Relaxed crystal structures

K2TiF6 (P-3m1), relaxed in PBE0:
{"group": "P-3m1", "cell": {"a": 5.779, "c": 4.708}, "sites": [["K", "2d", "1/3", "2/3", 0.3073], ["Ti", "1a", 0, 0, 0], ["F", "6i", 0.1548, 0.8452, 0.7786]]}

Li2SiF6 (P312), relaxed in PBE0:
{"group": "P312", "cell": {"a": 4.83, "c": 4.451}, "sites": [["Si", "1a", 0, 0, 0], ["Li", "1c", "1/3", "2/3", 0], ["Li", "1f", "2/3", "1/3", 0.5], ["F", "6l", 0.2873, -0.002, 0.2165]]}
